Relaxed structures from a DFT study of Hf on Pt's site at the coherent twin boundary on (111) in Pt (Fm-3m)

They can include metastable forms and reference structures, such as a clean host or a free molecule. Learned potentials proposed many of the starting structures, and made any amorphous part.

A guest at one site (HfPt191), relaxed in r2SCAN:
192
Lattice="8.3613 -4.8274 0 0 9.6548 0 0 0 36.4897" pbc="T T T"
Pt 5.559 -3.209 2.245
Pt 1.387 -0.801 2.229
Pt 4.172 -0.796 2.241
Pt 6.965 -0.817 2.241
Pt 0 1.602 2.229
Pt 2.803 1.618 2.245
Pt 5.586 1.613 2.241
Pt 1.397 4.01 2.241
Pt 4.19 4.032 2.241
Pt 6.974 4.026 2.229
Pt 0 6.419 2.245
Pt 2.775 6.44 2.241
Pt 6.967 -4.022 4.507
Pt 2.802 -1.618 4.536
Pt 5.576 -1.608 4.523
Pt 1.394 0.805 4.507
Pt 4.18 0.802 4.523
Pt 6.966 0.806 4.523
Pt 0 3.236 4.536
Pt 2.785 3.219 4.523
Pt 5.559 3.21 4.536
Pt 1.395 5.633 4.523
Pt 4.181 5.63 4.523
Pt 0 8.045 4.507
Pt 4.193 -2.421 6.806
Pt 6.973 -2.413 6.791
Pt 0 0 6.779
Pt 2.785 -0.005 6.791
Pt 5.574 0 6.795
Pt 1.389 2.414 6.791
Pt 4.168 2.406 6.806
Pt 6.965 2.418 6.791
Pt 0 4.842 6.806
Pt 2.787 4.827 6.795
Pt 5.576 4.823 6.791
Pt 1.397 7.245 6.791
Pt 5.574 -3.218 9.093
Pt 1.393 -0.804 9.089
Pt 4.181 -0.805 9.096
Pt 6.968 -0.804 9.096
Pt 0 1.609 9.089
Pt 2.787 1.609 9.093
Pt 5.574 1.609 9.096
Pt 1.394 4.023 9.096
Pt 4.18 4.023 9.096
Pt 6.968 4.023 9.089
Pt 0 6.437 9.093
Pt 2.787 6.436 9.096
Pt 4.18 -2.413 11.395
Pt 6.968 -2.415 11.391
Pt 0 0 11.389
Pt 2.786 0.001 11.391
Pt 5.574 0 11.395
Pt 1.394 2.413 11.391
Pt 4.181 2.414 11.395
Pt 6.969 2.414 11.391
Pt 0 4.826 11.395
Pt 2.787 4.827 11.395
Pt 5.575 4.828 11.391
Pt 1.393 7.242 11.391
Pt 6.968 -4.023 13.66
Pt 2.787 -1.609 13.661
Pt 5.575 -1.609 13.662
Pt 1.393 0.804 13.66
Pt 4.18 0.804 13.662
Pt 6.968 0.805 13.662
Pt 0 3.218 13.661
Pt 2.787 3.218 13.662
Pt 5.575 3.218 13.661
Pt 1.394 5.633 13.662
Pt 4.181 5.632 13.662
Pt 0 8.046 13.66
Pt 5.574 -3.218 15.934
Pt 1.394 -0.805 15.933
Pt 4.181 -0.805 15.934
Pt 6.968 -0.805 15.934
Pt 0 1.609 15.933
Pt 2.787 1.609 15.934
Pt 5.574 1.609 15.934
Pt 1.394 4.023 15.934
Pt 4.181 4.023 15.934
Pt 6.968 4.023 15.933
Pt 0 6.437 15.934
Pt 2.787 6.437 15.934
Pt 4.181 -2.414 18.208
Pt 6.968 -2.414 18.208
Pt 0 0 18.208
Pt 2.787 0 18.208
Pt 5.574 0 18.208
Pt 1.393 2.413 18.208
Pt 4.181 2.414 18.208
Pt 6.968 2.414 18.208
Pt 0 4.827 18.208
Pt 2.787 4.827 18.208
Pt 5.574 4.827 18.208
Pt 1.393 7.241 18.208
Pt 6.968 -4.023 20.483
Pt 2.787 -1.609 20.482
Pt 5.574 -1.609 20.481
Pt 1.394 0.805 20.483
Pt 4.181 0.805 20.481
Pt 6.968 0.805 20.481
Pt 0 3.218 20.482
Pt 2.787 3.218 20.481
Pt 5.574 3.218 20.482
Pt 1.394 5.632 20.481
Pt 4.181 5.632 20.481
Pt 0 8.046 20.483
Pt 5.575 -3.218 22.754
Pt 1.393 -0.804 22.756
Pt 4.18 -0.804 22.753
Pt 6.968 -0.805 22.753
Pt 0 1.609 22.756
Pt 2.787 1.609 22.754
Pt 5.575 1.609 22.753
Pt 1.394 4.022 22.753
Pt 4.181 4.023 22.753
Pt 6.968 4.023 22.756
Pt 0 6.437 22.754
Pt 2.787 6.437 22.753
Pt 4.181 -2.414 25.021
Pt 6.969 -2.414 25.024
Pt 0 0 25.027
Pt 2.786 -0.001 25.024
Pt 5.574 0 25.02
Pt 1.393 2.413 25.024
Pt 4.18 2.413 25.021
Pt 6.968 2.415 25.024
Pt 0 4.828 25.021
Pt 2.787 4.827 25.02
Pt 5.575 4.827 25.024
Pt 1.394 7.242 25.024
Pt 6.968 -4.023 27.326
Pt 2.787 -1.609 27.322
Pt 5.574 -1.609 27.319
Pt 1.393 0.804 27.326
Pt 4.181 0.805 27.319
Pt 6.968 0.804 27.319
Pt 0 3.218 27.322
Pt 2.787 3.219 27.319
Pt 5.574 3.218 27.322
Pt 1.394 5.631 27.319
Pt 4.18 5.632 27.319
Pt 0 8.046 27.326
Pt 4.168 -2.406 29.61
Pt 6.965 -2.418 29.625
Pt 0 0 29.636
Pt 2.785 0.005 29.625
Pt 5.574 0 29.62
Pt 1.397 2.41 29.625
Pt 4.193 2.421 29.61
Pt 6.973 2.413 29.625
Pt 0 4.813 29.61
Pt 2.787 4.827 29.62
Pt 5.576 4.832 29.625
Pt 1.389 7.24 29.625
Pt 5.559 -3.21 31.879
Pt 1.394 -0.805 31.909
Pt 4.18 -0.802 31.893
Pt 6.966 -0.806 31.893
Pt 0 1.61 31.909
Pt 2.802 1.618 31.879
Pt 5.576 1.608 31.893
Pt 1.395 4.021 31.893
Pt 4.181 4.025 31.893
Pt 6.967 4.022 31.909
Pt 0 6.419 31.879
Pt 2.785 6.436 31.893
Pt 6.974 -4.026 34.187
Pt 2.803 -1.618 34.171
Pt 5.586 -1.613 34.174
Pt 1.387 0.801 34.187
Pt 4.172 0.796 34.174
Pt 6.965 0.817 34.174
Pt 0 3.236 34.171
Pt 2.775 3.215 34.174
Pt 5.559 3.209 34.171
Pt 1.397 5.644 34.174
Pt 4.19 5.623 34.174
Pt 0 8.053 34.187
Pt 4.181 -2.414 36.453
Pt 6.974 -2.425 36.453
Hf 0 0 36.453
Pt 2.774 0 36.453
Pt 5.574 0 36.453
Pt 1.387 2.403 36.453
Pt 4.181 2.414 36.453
Pt 6.974 2.425 36.453
Pt 0 4.827 36.453
Pt 2.787 4.827 36.453
Pt 5.587 4.827 36.453
Pt 1.387 7.252 36.453
